Relaxed structures from a DFT study of SiCl4 adsorbed on α-cristobalite SiO2(101) with 2.4 OSiMe3 and 2.4 OH per nm²

They can include metastable forms and reference structures, such as a clean host or a free molecule. Learned potentials proposed many of the starting structures, and made any amorphous part.

A slab (C12Cl4H48O64Si37), relaxed in r2SCAN+rVV10 with the first 40 atoms held:
165
Lattice="12.8567 0 0 -2.0524 12.6918 0 0 0 33" pbc="T T F"
H 7.08 2.814 5
H 3.353 5.987 5
H -0.375 9.16 5
H 8.755 12.333 5
H 1.73 0.184 5.474
H 10.859 3.357 5.474
H 7.132 6.53 5.474
H 3.405 9.703 5.474
O 5.86 1.102 6.332
O 2.133 4.275 6.332
O 11.262 7.448 6.332
O 7.535 10.621 6.332
Si 6.589 2.542 6.355
Si 2.862 5.715 6.355
Si -0.866 8.888 6.355
Si 8.264 12.061 6.355
Si 2.254 0.294 6.843
O 9.267 0.518 6.773
Si 11.383 3.467 6.843
O 5.539 3.691 6.773
Si 7.656 6.64 6.843
O 1.812 6.864 6.773
Si 3.929 9.813 6.843
O 10.941 10.037 6.773
O 0 2.816 6.898
O 9.129 5.989 6.898
O 5.402 9.162 6.898
O 1.675 12.335 6.898
Si 5.232 0.017 7.345
O 2.383 1.84 7.29
Si 1.505 3.19 7.345
O 11.512 5.013 7.29
Si 10.634 6.363 7.345
O 7.785 8.186 7.29
Si 6.907 9.536 7.345
O 4.058 11.358 7.29
O 7.806 2.577 7.414
O 4.078 5.75 7.414
O 0.351 8.923 7.414
O 9.48 12.096 7.414
Si 9.102 1.721 7.843
Si 1.648 8.069 7.838
Si 10.778 11.238 7.847
O 10.411 2.669 7.866
Si 5.376 4.89 7.852
O 6.681 5.843 7.866
O 2.958 9.015 7.865
O -0.773 12.191 7.865
O 5.291 0.637 8.837
O 1.51 3.807 8.846
O 10.669 6.991 8.833
O 6.958 10.142 8.846
O 8.878 1.142 9.33
O 5.179 4.295 9.341
O 1.419 7.495 9.324
O 10.581 10.644 9.334
O 9.633 5.038 10.24
O 2.17 11.387 10.227
Si 4.868 0.175 10.324
O 0.493 1.874 10.291
Si 10.266 6.525 10.323
O 5.928 8.201 10.275
Si 6.549 9.69 10.341
Si 1.12 3.361 10.35
O 3.646 6.964 10.624
O 11.086 0.6 10.664
O 7.365 3.782 10.748
O -0.084 10.125 10.736
Si 9.583 1.168 10.782
Si 5.846 4.32 10.817
Si 2.144 7.526 10.764
Si -1.599 10.67 10.802
O 3.75 1.185 10.902
O 9.145 7.518 10.928
O 5.434 10.703 10.922
O 0.023 4.359 10.996
O 6.141 0.211 11.315
Si 12.549 0.881 11.293
O 2.426 3.421 11.293
Si 8.858 4.076 11.293
O 11.561 6.593 11.278
Si 5.101 7.231 11.276
O 7.822 9.747 11.331
Si 1.406 10.426 11.286
O 9.642 2.667 11.398
O 5.875 5.823 11.418
O 2.2 9.021 11.391
O -1.565 12.173 11.405
O 1.311 6.568 11.748
O 8.738 0.219 11.768
Si 3.626 2.493 11.847
O 4.992 3.359 11.793
O 10.404 9.706 11.769
Si -0.062 5.727 11.863
Si 9.048 8.835 11.864
Si 5.337 12.024 11.852
O 12.465 1.486 12.794
O 8.873 4.734 12.778
O 4.995 7.852 12.77
O 1.417 11.084 12.772
H 12.078 2.357 12.915
H 8.556 5.639 12.874
H 4.611 8.728 12.877
H 1.047 11.967 12.876
O 3.309 1.98 13.338
O -0.284 5.41 13.421
O 8.808 8.35 13.381
H 0.071 8.476 13.448
O 5.141 11.567 13.379
H 7.293 1.896 13.738
H 5.579 1.485 13.82
H 11.23 8.197 13.836
H 8.774 11.434 13.882
C -0.613 8.134 14.23
H 3.809 4.901 14.262
H 10.331 10.743 14.343
C 6.519 1.443 14.366
H 0.843 3.63 14.376
H 6.158 9.717 14.441
H 2.295 6.799 14.568
C 9.284 10.839 14.645
H 5.162 3.893 14.759
Si -0.145 6.411 14.756
Si 8.538 9.142 14.831
Si 4.965 12.403 14.812
Si 3.064 2.612 14.864
H 0.701 1.997 15.031
C 4.122 4.14 14.981
H 6.353 8.067 15.025
H 9.382 0.364 15.139
C 1.256 2.934 15.106
H -0.519 8.84 15.058
C 6.71 9.093 15.143
H 6.429 2.064 15.258
H 2.777 11.344 15.251
C 1.609 6.502 15.366
H 9.256 11.406 15.578
Cl 7.888 4.574 15.704
H 10.582 5.566 15.66
C 6.563 12.573 15.749
H 1.965 5.566 15.792
C 3.731 11.405 15.779
H 3.015 0.387 15.93
H 4.113 10.386 15.887
H 4.083 4.592 15.975
C 11.605 5.641 16.032
C 3.529 1.331 16.13
H 1.087 3.347 16.104
H 1.668 7.267 16.146
H 6.964 11.634 16.125
H 4.595 1.131 16.185
C 9.348 8.232 16.234
H 10.435 8.266 16.21
H 6.474 9.416 16.159
H 11.949 4.627 16.25
H 9.042 7.185 16.258
H 8.427 0.532 16.609
H 3.55 11.802 16.779
H 11.586 6.201 16.969
H 3.201 1.676 17.115
H 9.017 8.687 17.173
Si 7.251 4.757 17.61
Cl 6.05 6.375 17.785
Cl 6.213 3.093 18.129
Cl 8.843 4.964 18.839

A slab (C12Cl4H48O64Si37), relaxed in r2SCAN+rVV10 with the first 40 atoms held:
165
Lattice="12.8567 0 0 -2.0524 12.6918 0 0 0 33" pbc="T T F"
H 7.08 2.814 5
H 3.353 5.987 5
H -0.375 9.16 5
H 8.755 12.333 5
H 1.73 0.184 5.474
H 10.859 3.357 5.474
H 7.132 6.53 5.474
H 3.405 9.703 5.474
O 5.86 1.102 6.332
O 2.133 4.275 6.332
O 11.262 7.448 6.332
O 7.535 10.621 6.332
Si 6.589 2.542 6.355
Si 2.862 5.715 6.355
Si -0.866 8.888 6.355
Si 8.264 12.061 6.355
Si 2.254 0.294 6.843
O 9.267 0.518 6.773
Si 11.383 3.467 6.843
O 5.539 3.691 6.773
Si 7.656 6.64 6.843
O 1.812 6.864 6.773
Si 3.929 9.813 6.843
O 10.941 10.037 6.773
O 0 2.816 6.898
O 9.129 5.989 6.898
O 5.402 9.162 6.898
O 1.675 12.335 6.898
Si 5.232 0.017 7.345
O 2.383 1.84 7.29
Si 1.505 3.19 7.345
O 11.512 5.013 7.29
Si 10.634 6.363 7.345
O 7.785 8.186 7.29
Si 6.907 9.536 7.345
O 4.058 11.358 7.29
O 7.806 2.577 7.414
O 4.078 5.75 7.414
O 0.351 8.923 7.414
O 9.48 12.096 7.414
Si 9.104 1.724 7.831
Si 5.377 4.892 7.847
Si 1.648 8.068 7.841
O 10.411 2.671 7.866
O 6.681 5.846 7.866
O 2.957 9.015 7.866
Si 10.778 11.234 7.855
O -0.774 12.189 7.865
O 5.281 0.628 8.838
O 1.541 3.802 8.846
O 10.683 7.001 8.829
O 6.911 10.151 8.85
O 8.879 1.125 9.305
O 5.185 4.296 9.335
O 1.424 7.485 9.326
O 10.584 10.64 9.346
O 9.589 5.071 10.193
Si 4.835 0.187 10.323
O 0.499 1.876 10.279
Si 1.126 3.364 10.345
Si 10.241 6.548 10.313
O 5.846 8.239 10.275
O 2.117 11.406 10.252
Si 6.49 9.72 10.352
O 11.099 0.581 10.639
Si 9.604 1.171 10.74
O 3.612 6.924 10.686
O 7.368 3.769 10.755
Si 5.857 4.329 10.804
Si 2.116 7.519 10.782
O -0.117 10.094 10.792
Si -1.627 10.666 10.832
O 3.727 1.225 10.869
O 0.012 4.375 10.935
O 9.133 7.569 10.889
O 5.395 10.729 10.989
O 6.104 0.243 11.316
Si 12.554 0.885 11.28
O 9.694 2.682 11.317
O 2.401 3.429 11.333
Si 8.877 4.073 11.252
O 11.512 6.574 11.303
Si 5.082 7.228 11.283
O 7.768 9.759 11.333
Si 1.381 10.419 11.311
O 5.905 5.842 11.389
O 2.197 9.022 11.383
O -1.56 12.179 11.409
O 8.729 0.255 11.724
Si 3.632 2.511 11.844
O 4.987 3.392 11.783
O 1.252 6.59 11.769
O 10.339 9.744 11.813
Si -0.098 5.704 11.853
Si 8.991 8.852 11.871
Si 5.315 12.092 11.868
O 8.946 4.695 12.748
O 12.453 1.506 12.774
O 5.023 7.827 12.791
O 1.415 11.049 12.806
H 12.097 2.393 12.879
H 8.442 5.494 12.93
H 4.614 8.689 12.917
H 1.073 11.938 12.943
O 3.393 1.98 13.341
O -0.308 5.287 13.39
O 8.709 8.332 13.359
O 5.156 11.799 13.442
H 7.753 2.263 13.521
H -0.085 8.366 13.613
H 11.055 7.984 13.785
H 6.1 1.859 13.982
H 10.034 0.604 14.094
H 3.652 4.98 14.118
H 6.65 6.107 14.088
H 6.345 9.872 14.166
C 7.139 1.831 14.315
C -0.837 7.943 14.287
H 0.851 3.443 14.48
H 5.113 4.125 14.617
Si 7.685 0.092 14.712
Si -0.355 6.216 14.779
Si 7.958 8.088 14.819
C 9.541 0.068 14.907
Si 3.172 2.648 14.853
C 4.059 4.286 14.858
C 7.326 6.338 14.916
H 2.059 6.739 14.901
H 7.898 11.748 14.933
H 0.891 1.772 15.037
H 8.105 5.577 14.972
C 6.538 9.265 15.049
H 7.236 2.488 15.185
C 1.345 2.756 15.168
H -0.893 8.599 15.157
H 5.619 8.727 15.29
H 10.303 5.295 15.431
C 1.321 6.301 15.578
H 9.821 0.561 15.844
H 4.009 4.778 15.832
H 6.729 6.248 15.829
H 3.672 0.455 15.851
H 1.688 5.329 15.9
C 11.292 5.344 15.89
H 6.756 9.944 15.874
C 3.92 1.49 16.098
H 5.004 1.574 16.144
H 11.629 4.317 16.052
H 9.606 9.411 16.097
Cl 1.808 9.936 16.086
H 3.714 12.076 16.093
H 1.144 3.088 16.19
H 10.013 7.697 16.18
C 9.188 8.405 16.176
Cl -1.065 11.542 16.247
C 4.789 12.153 16.244
H 1.261 6.946 16.459
H 5.152 11.169 16.541
H 11.199 5.823 16.867
H 7.011 0.147 17.079
H 3.523 1.693 17.095
H 8.681 8.333 17.144
Si 0.313 10.509 17.312
Cl -0.557 8.876 18.138
Cl 1.045 11.673 18.795

A slab (C12Cl4H48O64Si37), relaxed in r2SCAN+rVV10 with the first 40 atoms held:
165
Lattice="12.8567 0 0 -2.0524 12.6918 0 0 0 33" pbc="T T F"
H 7.08 2.814 5
H 3.353 5.987 5
H -0.375 9.16 5
H 8.755 12.333 5
H 1.73 0.184 5.474
H 10.859 3.357 5.474
H 7.132 6.53 5.474
H 3.405 9.703 5.474
O 5.86 1.102 6.332
O 2.133 4.275 6.332
O 11.262 7.448 6.332
O 7.535 10.621 6.332
Si 6.589 2.542 6.355
Si 2.862 5.715 6.355
Si -0.866 8.888 6.355
Si 8.264 12.061 6.355
Si 2.254 0.294 6.843
O 9.267 0.518 6.773
Si 11.383 3.467 6.843
O 5.539 3.691 6.773
Si 7.656 6.64 6.843
O 1.812 6.864 6.773
Si 3.929 9.813 6.843
O 10.941 10.037 6.773
O 0 2.816 6.898
O 9.129 5.989 6.898
O 5.402 9.162 6.898
O 1.675 12.335 6.898
Si 5.232 0.017 7.345
O 2.383 1.84 7.29
Si 1.505 3.19 7.345
O 11.512 5.013 7.29
Si 10.634 6.363 7.345
O 7.785 8.186 7.29
Si 6.907 9.536 7.345
O 4.058 11.358 7.29
O 7.806 2.577 7.414
O 4.078 5.75 7.414
O 0.351 8.923 7.414
O 9.48 12.096 7.414
Si 9.103 1.722 7.834
Si 5.377 4.892 7.847
Si 1.649 8.069 7.84
O 10.41 2.671 7.866
O 6.681 5.845 7.866
O 2.957 9.016 7.865
Si 10.777 11.234 7.855
O -0.774 12.19 7.865
O 5.279 0.635 8.835
O 10.675 7.005 8.826
O 6.937 10.152 8.846
O 1.522 3.798 8.851
O 8.878 1.119 9.307
O 5.184 4.298 9.335
O 1.431 7.488 9.326
O 10.585 10.643 9.347
O 9.595 5.08 10.212
O 2.095 11.425 10.243
Si 4.825 0.2 10.319
O 0.47 1.9 10.313
Si 10.236 6.562 10.313
O 5.854 8.241 10.257
Si 6.496 9.721 10.339
Si 1.112 3.382 10.36
O 11.085 0.569 10.659
Si 9.592 1.165 10.75
O 3.621 6.938 10.693
O 7.37 3.772 10.751
Si 5.86 4.335 10.803
Si 2.128 7.538 10.779
O -0.123 10.096 10.805
Si -1.631 10.673 10.835
O 3.723 1.243 10.865
O 9.124 7.583 10.884
O 5.39 10.744 10.928
O 0.014 4.403 10.969
O 6.092 0.245 11.315
Si 12.538 0.886 11.3
O 9.692 2.679 11.315
O 2.398 3.443 11.335
Si 8.876 4.072 11.258
O 11.514 6.613 11.292
Si 5.096 7.238 11.278
Si 1.377 10.434 11.31
O 5.913 5.848 11.384
O 2.207 9.045 11.37
O 7.751 9.762 11.35
O -1.559 12.187 11.41
O 8.708 0.262 11.741
Si 3.63 2.526 11.844
O 4.987 3.405 11.785
O 1.259 6.62 11.77
O 10.326 9.759 11.816
Si 5.302 12.077 11.845
Si -0.1 5.751 11.861
Si 8.984 8.858 11.877
O 12.43 1.482 12.805
O 8.939 4.674 12.761
O 5.057 7.845 12.784
O 1.419 11.067 12.804
H 12.062 2.363 12.924
H 8.458 5.485 12.949
H 4.664 8.713 12.916
H 1.09 11.962 12.934
O 3.396 1.994 13.342
O -0.323 5.401 13.413
O 8.717 8.328 13.364
O 5.123 11.699 13.396
H -0.056 8.497 13.536
H 7.594 2.151 13.622
H 11.105 8.16 13.888
H 5.915 1.725 13.956
H 3.871 4.97 14.178
H 6.73 6.052 14.161
H 9.847 0.462 14.289
H 0.972 3.687 14.342
C -0.742 8.103 14.291
H 6.405 9.881 14.284
C 6.928 1.692 14.358
H 2.196 6.836 14.575
H 5.248 4.002 14.701
Si 5.419 12.644 14.744
Si 3.177 2.677 14.849
Si -0.224 6.38 14.765
Si 8.015 8.065 14.843
C 4.202 4.232 14.913
H 0.816 2.046 14.964
H 8.227 5.556 14.995
C 7.43 6.301 14.964
C 9.296 0.006 15.116
C 1.365 2.982 15.076
C 6.557 9.189 15.112
H 5.64 8.61 15.232
H -0.686 8.774 15.152
H 6.962 2.32 15.254
H 7.678 11.717 15.308
C 1.529 6.507 15.377
H 10.517 5.461 15.667
Cl 10.855 12.054 15.678
H 1.918 5.574 15.781
H 3.395 11.755 15.833
H 4.155 4.707 15.896
H 6.867 6.203 15.897
H 3.268 0.475 15.968
H 9.464 0.625 16.002
C 11.547 5.538 16.02
H 6.707 9.778 16.018
H 4.811 1.318 16.142
C 3.731 1.452 16.13
H 1.161 3.377 16.074
H 10.119 7.729 16.14
H 9.663 9.431 16.068
C 4.439 11.876 16.125
H 11.915 4.521 16.177
H 1.574 7.261 16.168
C 9.276 8.415 16.163
H 4.828 10.89 16.377
H 11.544 6.048 16.986
H 4.468 12.49 17.029
H 3.425 1.795 17.122
H 8.801 8.333 17.145
Cl 11.787 1.826 17.6
Si 10.409 12.61 17.568
Cl 8.972 11.404 18.33
Cl -0.786 12.471 18.715

A slab (C12H48O64Si36), relaxed in r2SCAN+rVV10 with the first 40 atoms held:
160
Lattice="12.8567 0 0 -2.0524 12.6918 0 0 0 29" pbc="T T F"
H 7.08 2.814 5
H 3.353 5.987 5
H -0.375 9.16 5
H 8.755 12.333 5
H 1.73 0.184 5.474
H 10.859 3.357 5.474
H 7.132 6.53 5.474
H 3.405 9.703 5.474
O 5.86 1.102 6.332
O 2.133 4.275 6.332
O 11.262 7.448 6.332
O 7.535 10.621 6.332
Si 6.589 2.542 6.355
Si 2.862 5.715 6.355
Si -0.866 8.888 6.355
Si 8.264 12.061 6.355
Si 2.254 0.294 6.843
O 9.267 0.518 6.773
Si 11.383 3.467 6.843
O 5.539 3.691 6.773
Si 7.656 6.64 6.843
O 1.812 6.864 6.773
Si 3.929 9.813 6.843
O 10.941 10.037 6.773
O 0 2.816 6.898
O 9.129 5.989 6.898
O 5.402 9.162 6.898
O 1.675 12.335 6.898
Si 5.232 0.017 7.345
O 2.383 1.84 7.29
Si 1.505 3.19 7.345
O 11.512 5.013 7.29
Si 10.634 6.363 7.345
O 7.785 8.186 7.29
Si 6.907 9.536 7.345
O 4.058 11.358 7.29
O 7.806 2.577 7.414
O 4.078 5.75 7.414
O 0.351 8.923 7.414
O 9.48 12.096 7.414
Si 9.102 1.722 7.841
Si 5.376 4.89 7.85
Si 1.648 8.069 7.84
Si 10.778 11.237 7.849
O 10.412 2.669 7.866
O 6.681 5.844 7.866
O 2.957 9.015 7.866
O -0.773 12.19 7.865
O 5.28 0.639 8.835
O 1.533 3.803 8.846
O 10.678 6.986 8.835
O 6.941 10.148 8.845
O 8.874 1.147 9.328
O 5.18 4.296 9.338
O 1.417 7.493 9.326
O 10.581 10.643 9.338
O 9.602 5.06 10.249
O 2.144 11.408 10.245
Si 4.847 0.194 10.323
O 0.477 1.887 10.284
Si 1.114 3.37 10.345
Si 10.249 6.54 10.323
O 5.883 8.231 10.279
Si 6.52 9.714 10.343
O 11.078 0.602 10.659
O 3.625 6.95 10.651
Si 9.581 1.183 10.777
O 7.356 3.777 10.765
Si 5.843 4.332 10.814
Si 2.128 7.53 10.773
O -0.099 10.122 10.762
Si -1.612 10.678 10.813
O 3.732 1.214 10.89
O 0.011 4.391 10.941
O 9.132 7.557 10.892
O 5.415 10.737 10.93
O 6.122 0.248 11.309
Si 12.54 0.892 11.287
O 2.392 3.425 11.328
Si 8.849 4.085 11.305
O 11.527 6.599 11.305
Si 5.086 7.238 11.281
O 7.793 9.768 11.332
Si 1.394 10.431 11.3
O 9.652 2.684 11.387
O 5.885 5.842 11.399
O 2.199 9.031 11.383
O -1.569 12.187 11.4
O 8.726 0.248 11.767
O 4.972 3.389 11.79
O 1.275 6.595 11.763
O 10.373 9.734 11.787
Si 3.617 2.509 11.853
Si -0.083 5.726 11.852
Si 9.02 8.853 11.854
Si 5.319 12.065 11.851
O 12.451 1.497 12.788
O 8.867 4.724 12.797
O 4.992 7.846 12.781
O 1.412 11.072 12.793
H 12.06 2.367 12.908
H 8.519 5.614 12.915
H 4.598 8.715 12.899
H 1.056 11.959 12.909
O 3.351 1.985 13.352
O -0.292 5.33 13.394
O 8.761 8.33 13.355
O 5.113 11.649 13.388
H -0.004 8.384 13.616
H 7.427 2 13.658
H 11.134 8.065 13.845
H 5.705 1.674 13.851
H 3.688 4.98 14.14
H 9.025 11.344 14.084
C 6.673 1.598 14.342
C -0.746 7.992 14.319
H 0.817 3.535 14.392
H 6.197 9.838 14.402
H 5.114 4.067 14.626
H 10.477 10.476 14.576
Si -0.285 6.251 14.788
H 2.135 6.755 14.819
Si 8.508 9.035 14.849
C 9.429 10.654 14.83
Si 5.076 12.543 14.797
H 9.544 0.367 14.907
Si 3.104 2.672 14.855
C 4.069 4.266 14.875
H 0.798 1.884 15.011
H 6.226 8.181 15.004
C 1.278 2.86 15.112
C 6.678 9.169 15.115
H 6.667 2.246 15.221
H -0.733 8.652 15.189
H 2.893 11.564 15.406
H 10.404 5.29 15.471
C 1.412 6.363 15.539
C 6.75 12.656 15.6
H 9.396 11.161 15.797
H 4.041 4.753 15.851
H 1.788 5.416 15.918
C 11.397 5.357 15.918
C 3.876 11.624 15.878
H 4.24 10.601 16.009
H 7.119 11.707 15.983
H 3.237 0.523 16.07
H 1.072 3.234 16.117
H 11.762 4.338 16.064
H 8.705 6.922 16.119
H 6.461 9.526 16.125
H 4.771 1.384 16.207
C 3.692 1.51 16.18
H 10.225 7.816 16.202
C 9.143 7.919 16.192
H 8.733 0.66 16.441
H 1.373 7.066 16.376
H 11.303 5.825 16.899
H 3.759 12.068 16.868
H 3.376 1.905 17.15
H 8.838 8.336 17.157
